Relaxed point defects in BaTiN2 (P4/nmm)

Each is one defect in a periodic cell, named by the atoms that it adds and removes. Nearby atoms may have rearranged, and its site needn't be the most stable one. Unless it was free, the lattice is the bulk crystal's, which may come from another functional.

N in place of one Ba atom (Ba15N33Ti16, charge +1), loosely relaxed in r2SCAN:
64
Lattice="-7.9712 -7.9712 0 7.9712 -7.9712 0 0 -7.9712 8.0378" pbc="T T T"
Ba 2.965 -12.979 1.244
Ba -0.941 -8.91 1.243
Ba 2.915 -8.874 1.228
Ba -0.901 -5.063 1.232
Ba -0.998 -12.95 1.338
Ba -4.966 -8.973 1.356
Ba 6.926 -9.008 1.401
Ba 2.943 -5.023 1.499
N 0.945 -14.996 1.603
N -3.008 -10.99 1.554
N 4.915 -11.023 1.594
N 1.035 -10.934 1.578
N 4.962 -6.961 1.565
N -2.961 -6.946 1.562
N 0.995 -2.999 1.555
N 0.999 -6.992 1.689
Ti -2.996 -14.962 3.393
Ti 0.936 -15.014 3.431
Ti -6.992 -10.97 3.384
Ti -2.984 -10.96 3.373
Ti 4.959 -10.988 3.402
Ti 0.99 -10.943 3.393
Ti -2.969 -6.989 3.377
Ti 0.99 -6.988 3.469
N 2.98 -14.954 3.92
N 0.999 -12.974 3.926
N 0.967 -16.986 4.028
N -1.042 -14.973 4.028
N -2.99 -12.953 4.046
N -4.985 -10.964 4.017
N -0.987 -10.965 3.983
N 6.939 -10.988 3.979
N -2.99 -8.965 3.982
N 4.957 -9.001 3.978
N -4.979 -14.942 4.081
N 4.913 -12.991 4.132
N -6.978 -12.95 4.065
N 0.994 -8.989 4.09
N -1.014 -6.983 4.078
N 2.956 -11.035 4.154
Ti 2.923 -13.022 4.431
Ti 2.978 -16.944 4.639
Ti -1 -12.959 4.639
Ti -1.011 -8.973 4.634
Ti -1.024 -16.965 4.676
Ti 6.979 -12.952 4.663
Ti -4.984 -12.948 4.695
Ti 2.992 -8.957 4.665
N 3.092 -16.961 6.438
N 1.875 -13.945 6.366
N -0.988 -12.856 6.441
N -0.997 -20.915 6.483
N -1.155 -17.098 6.473
N -4.962 -16.934 6.487
N -4.994 -12.958 6.51
N -1.026 -8.98 6.476
N 2.737 -13.19 6.626
Ba -3.011 -18.953 6.676
Ba 0.982 -18.806 6.672
Ba 5.053 -15.034 6.688
Ba -6.976 -14.935 6.703
Ba -2.863 -14.949 6.677
Ba -3.002 -10.985 6.7
Ba 0.892 -10.866 6.696

Ti in place of one Ba atom (Ba15N32Ti17, charge +1, atomic moments summing to 0.9 μB), loosely relaxed in r2SCAN:
64
Lattice="-7.9712 -7.9712 0 7.9712 -7.9712 0 0 -7.9712 8.0378" pbc="T T T"
Ba -1.009 -12.948 1.288
Ba 6.958 -8.979 1.293
Ba -0.973 -8.89 1.304
Ba 2.918 -8.906 1.262
Ba -0.958 -5.068 1.304
Ba 2.912 -5.049 1.267
Ba 2.977 -12.906 1.36
Ba -4.987 -9.022 1.355
N 0.999 -14.95 1.506
N -2.971 -10.98 1.562
N 4.999 -10.956 1.562
N 0.956 -10.923 1.56
N -3.013 -6.97 1.551
N 0.993 -6.991 1.634
N 4.986 -6.974 1.633
N 0.959 -3.023 1.557
Ti 1.067 -14.95 3.312
Ti -3.016 -14.951 3.44
Ti -6.989 -10.98 3.375
Ti -2.993 -10.964 3.378
Ti 0.981 -10.951 3.377
Ti 4.977 -10.969 3.378
Ti -3 -6.979 3.37
Ti 0.99 -6.978 3.425
N 0.992 -12.962 3.947
N 0.992 -16.937 3.951
N 2.987 -14.949 3.951
N -6.984 -12.952 4.047
N 4.967 -12.95 4.02
N -4.987 -10.964 3.985
N 2.984 -10.964 3.99
N -3.005 -8.977 4.008
N -1.011 -6.978 4.034
N -0.998 -18.919 4.1
N -2.959 -16.936 4.076
N -4.974 -14.951 4.071
N -2.962 -12.963 4.082
N -0.999 -10.982 4.11
N 0.987 -8.977 4.07
N -0.896 -14.95 4.191
Ti -1.003 -16.936 4.599
Ti 2.965 -16.94 4.632
Ti -1 -12.959 4.6
Ti 2.962 -12.953 4.635
Ti 6.955 -12.961 4.667
Ti -5.008 -12.93 4.653
Ti -1.016 -8.961 4.668
Ti 2.963 -8.989 4.655
Ti 0.133 -14.95 6.016
N 2.991 -17 6.447
N -1.035 -20.934 6.488
N -5.014 -17.008 6.482
N -0.811 -16.542 6.503
N -0.81 -13.355 6.501
N -5.023 -12.889 6.478
N 2.988 -12.903 6.451
N -1.04 -8.963 6.49
Ba -3.008 -18.939 6.666
Ba 0.965 -18.87 6.668
Ba -7.027 -14.947 6.684
Ba -3.183 -14.944 6.734
Ba 4.868 -14.947 6.674
Ba 0.965 -11.018 6.67
Ba -3.007 -10.949 6.67
